Relaxed crystal structures

V8Ga4CN3 (P-3m1), relaxed in r2SCAN:
{"group": "P-3m1", "cell": {"a": 2.891, "c": 25.72}, "sites": [["V", "2d", "1/3", "2/3", 0.0432], ["V", "2d", "1/3", "2/3", 0.2064], ["V", "2d", "1/3", "2/3", 0.5437], ["V", "2d", "1/3", "2/3", 0.708], ["Ga", "2d", "1/3", "2/3", 0.3741], ["Ga", "2d", "1/3", "2/3", 0.8751], ["C", "1a", 0, 0, 0], ["N", "1b", 0, 0, 0.5], ["N", "2c", 0, 0, 0.249]]}
